Relaxed crystal structures

BaTiO3 (R-3), relaxed in HSE06:
{"group": "R-3", "cell": {"a": 5.414, "c": 16.937}, "sites": [["Ba", "6c", 0, 0, 0.3748], ["Ti", "6c", 0, 0, 0.1577], ["O", "18f", 0.3291, 0.103, 0.2352]]}

BaTiO3 (P-1), relaxed in HSE06:
{"group": "P-1", "cell": {"a": 7.401, "b": 10.608, "c": 7.445, "alpha": 69.8, "beta": 102.78, "gamma": 96.57}, "sites": [["Ba", "2i", 0.2603, 0.4991, 0.7491], ["Ba", "2i", 0.4321, 0.8395, 0.9079], ["Ba", "2i", 0.0862, 0.8528, 0.2727], ["Ti", "2i", 0.1041, 0.2101, 0.1592], ["Ti", "2i", 0.229, 0.4869, 0.2647], ["Ti", "2i", 0.4531, 0.2053, 0.5212], ["O", "2i", 0.2172, 0.2404, 0.9631], ["O", "2i", 0.9145, 0.1001, 0.1132], ["O", "2i", 0.048, 0.37, 0.1801], ["O", "2i", 0.3725, 0.5673, 0.0934], ["O", "2i", 0.1167, 0.5944, 0.3356], ["O", "2i", 0.3649, 0.3698, 0.4933], ["O", "2i", 0.6448, 0.2378, 0.405], ["O", "2i", 0.5409, 0.1062, 0.7639], ["O", "2i", 0.2675, 0.1187, 0.3845]]}

BaTiO3 (P-1), relaxed in HSEsol:
{"group": "P-1", "cell": {"a": 7.305, "b": 10.477, "c": 7.36, "alpha": 70.11, "beta": 102.8, "gamma": 96.98}, "sites": [["Ba", "2i", 0.2595, 0.5001, 0.7475], ["Ba", "2i", 0.4372, 0.838, 0.913], ["Ba", "2i", 0.0883, 0.8558, 0.2763], ["Ti", "2i", 0.0987, 0.2109, 0.1545], ["Ti", "2i", 0.2289, 0.4878, 0.264], ["Ti", "2i", 0.4498, 0.2042, 0.5187], ["O", "2i", 0.2129, 0.241, 0.9574], ["O", "2i", 0.9079, 0.0992, 0.1076], ["O", "2i", 0.043, 0.3714, 0.1781], ["O", "2i", 0.3749, 0.5675, 0.0923], ["O", "2i", 0.1182, 0.5964, 0.3368], ["O", "2i", 0.3642, 0.3701, 0.4927], ["O", "2i", 0.6433, 0.2367, 0.4024], ["O", "2i", 0.539, 0.1046, 0.7614], ["O", "2i", 0.2621, 0.1171, 0.3791]]}

BaCaTi2O6 (C2/c), relaxed in HSE06:
{"group": "C2/c", "cell": {"a": 10.713, "b": 10.079, "c": 6.005, "beta": 105.44}, "sites": [["Ca", "4e", 0, 0.9094, 0.25], ["Ba", "4e", 0, 0.3087, 0.25], ["Ti", "8f", 0.2866, 0.0901, 0.2169], ["O", "8f", 0.1141, 0.0915, 0.1391], ["O", "8f", 0.3553, 0.2442, 0.3041], ["O", "8f", 0.3489, 0.0158, 0.9796]]}

BaSrTi2O6 (C2/c), relaxed in HSE06:
{"group": "C2/c", "cell": {"a": 10.869, "b": 10.421, "c": 6.099, "beta": 104.79}, "sites": [["Sr", "4e", 0, 0.9052, 0.25], ["Ba", "4e", 0, 0.3118, 0.25], ["Ti", "8f", 0.2887, 0.0877, 0.2308], ["O", "8f", 0.12, 0.0982, 0.1541], ["O", "8f", 0.3599, 0.2339, 0.3216], ["O", "8f", 0.3455, 0.018, 0.987]]}

NaBa2YTi4O12 (P2/c), relaxed in HSE06:
{"group": "P2/n", "cell": {"a": 10.787, "b": 10.052, "c": 5.972, "beta": 105.83}, "sites": [["Y", "2f", 0.75, 0.6617, 0.25], ["Na", "2e", 0.75, 0.8442, 0.75], ["Ba", "2f", 0.75, 0.0521, 0.25], ["Ba", "2e", 0.75, 0.4364, 0.75], ["Ti", "4g", 0.0331, 0.8377, 0.2136], ["Ti", "4g", 0.0388, 0.6568, 0.7131], ["O", "4g", 0.8607, 0.8304, 0.1496], ["O", "4g", 0.8677, 0.6462, 0.6241], ["O", "4g", 0.0957, 0.9917, 0.2986], ["O", "4g", 0.1133, 0.5024, 0.8064], ["O", "4g", 0.0965, 0.7622, 0.9758], ["O", "4g", 0.1013, 0.7314, 0.4795]]}

KBaSrYTi4O12 (P2/c), relaxed in HSE06:
{"group": "P2/n", "cell": {"a": 10.709, "b": 10.148, "c": 6.126, "beta": 106.28}, "sites": [["Y", "2f", 0.75, 0.6486, 0.25], ["Sr", "2e", 0.75, 0.8415, 0.75], ["Ba", "2f", 0.75, 0.0592, 0.25], ["K", "2e", 0.75, 0.4423, 0.75], ["Ti", "4g", 0.0398, 0.8261, 0.2317], ["Ti", "4g", 0.0397, 0.6545, 0.7239], ["O", "4g", 0.8648, 0.8278, 0.161], ["O", "4g", 0.8663, 0.6563, 0.6192], ["O", "4g", 0.1049, 0.981, 0.3099], ["O", "4g", 0.1068, 0.4978, 0.8007], ["O", "4g", 0.0893, 0.7617, 0.9807], ["O", "4g", 0.1052, 0.7322, 0.5022]]}

Ba2SrTi3O9 (P-1), relaxed in HSE06:
{"group": "P-1", "cell": {"a": 8.752, "b": 8.327, "c": 7.838, "alpha": 90.79, "beta": 96.89, "gamma": 103.49}, "sites": [["Sr", "2i", 0.2023, 0.4257, 0.7579], ["Ba", "2i", 0.1878, 0.931, 0.7694], ["Ba", "2i", 0.4951, 0.2508, 0.4756], ["Ti", "2i", 0.1778, 0.3865, 0.262], ["Ti", "2i", 0.1826, 0.9446, 0.2694], ["Ti", "2i", 0.3993, 0.7134, 0.0557], ["O", "2i", 0.4175, 0.2449, 0.8061], ["O", "2i", 0.4002, 0.7161, 0.8309], ["O", "2i", 0.2942, 0.4587, 0.4635], ["O", "2i", 0.2981, 0.9398, 0.4712], ["O", "2i", 0.0202, 0.6134, 0.7364], ["O", "2i", 0.0167, 0.1558, 0.7317], ["O", "2i", 0.2713, 0.5067, 0.086], ["O", "2i", 0.2804, 0.8652, 0.0992], ["O", "2i", 0.1831, 0.1645, 0.2387]]}

RbBaSrYTi4O12 (P2/c), relaxed in HSE06:
{"group": "P2/n", "cell": {"a": 10.715, "b": 10.227, "c": 6.143, "beta": 106}, "sites": [["Y", "2f", 0.75, 0.6487, 0.25], ["Sr", "2e", 0.75, 0.8425, 0.75], ["Ba", "2f", 0.75, 0.0584, 0.25], ["Rb", "2e", 0.75, 0.4401, 0.75], ["Ti", "4g", 0.0392, 0.8282, 0.2277], ["Ti", "4g", 0.0391, 0.6576, 0.7177], ["O", "4g", 0.8646, 0.8277, 0.1599], ["O", "4g", 0.8663, 0.6614, 0.6152], ["O", "4g", 0.104, 0.9816, 0.3061], ["O", "4g", 0.1051, 0.5007, 0.7881], ["O", "4g", 0.0869, 0.7639, 0.9746], ["O", "4g", 0.1048, 0.7363, 0.4984]]}

KBaSrYTi4O12 (Amm2), relaxed in HSE06:
{"group": "Amm2", "cell": {"a": 7.585, "b": 7.521, "c": 8.958}, "sites": [["K", "2a", 0, 0, 0], ["Ba", "2a", 0, 0, 0.4695], ["Sr", "2b", 0.5, 0, 0.4837], ["Y", "2b", 0.5, 0, 0.0444], ["Ti", "8f", 0.2541, 0.237, 0.7435], ["O", "4c", 0.2477, 0, 0.6679], ["O", "4c", 0.2741, 0, 0.2259], ["O", "4d", 0, 0.2448, 0.2258], ["O", "4e", 0.5, 0.2455, 0.6807], ["O", "8f", 0.2845, 0.2113, 0.9364]]}

KBaSrLaTi4O12 (Amm2), relaxed in HSE06:
{"group": "Amm2", "cell": {"a": 7.787, "b": 7.81, "c": 7.987}, "sites": [["K", "2a", 0, 0, -0.0317], ["Ba", "2a", 0, 0, 0.4662], ["Sr", "2b", 0.5, 0, 0.4705], ["La", "2b", 0.5, 0, -0.0159], ["Ti", "8f", 0.2494, 0.2484, 0.7246], ["O", "4c", 0.2665, 0, 0.7063], ["O", "4c", 0.2607, 0, 0.2061], ["O", "4d", 0, 0.2523, 0.2097], ["O", "4e", 0.5, 0.2574, 0.6982], ["O", "8f", 0.2651, 0.2477, 0.9526]]}

KBaSrYTi4O12 (Pmm2), relaxed in HSE06:
{"group": "Pmm2", "cell": {"a": 7.608, "b": 7.52, "c": 4.5}, "sites": [["Y", "1a", 0, 0, 0.0687], ["Sr", "1b", 0, 0.5, 1.0057], ["K", "1c", 0.5, 0, 0.9699], ["Ba", "1d", 0.5, 0.5, 0.9792], ["Ti", "4i", 0.2474, 0.2461, 0.4858], ["O", "4i", 0.2196, 0.2383, 0.8732], ["O", "2e", 0.2402, 0, 0.3707], ["O", "2g", 0, 0.2415, 0.3645], ["O", "2f", 0.2416, 0.5, 0.4044], ["O", "2h", 0.5, 0.255, 0.4437]]}

KBaSrLaTi4O12 (Pmm2), relaxed in HSE06:
{"group": "Pmm2", "cell": {"a": 7.797, "b": 7.814, "c": 3.981}, "sites": [["La", "1a", 0, 0, -0.0715], ["Sr", "1b", 0, 0.5, 0.9221], ["K", "1c", 0.5, 0, 0.911], ["Ba", "1d", 0.5, 0.5, 0.9115], ["Ti", "4i", 0.2508, 0.248, 0.4246], ["O", "4i", 0.2351, 0.2462, 0.8843], ["O", "2e", 0.2302, 0, 0.3884], ["O", "2g", 0, 0.2448, 0.3787], ["O", "2f", 0.2423, 0.5, 0.3932], ["O", "2h", 0.5, 0.252, 0.3975]]}

KBaSrYTi4O12 (Imm2), relaxed in HSE06:
{"group": "Imm2", "cell": {"a": 7.621, "b": 7.535, "c": 8.843}, "sites": [["Y", "2a", 0, 0, 0.0521], ["Ba", "2a", 0, 0, 0.4696], ["Sr", "2b", 0, 0.5, -0.0021], ["K", "2b", 0, 0.5, 0.4727], ["Ti", "8e", 0.2357, 0.241, 0.741], ["O", "8e", 0.2044, 0.2193, 0.9378], ["O", "4c", 0.2532, 0, 0.6759], ["O", "4d", 0, 0.2515, 0.6782], ["O", "4c", 0.2409, 0, 0.219], ["O", "4d", 0, 0.2443, 0.2138]]}
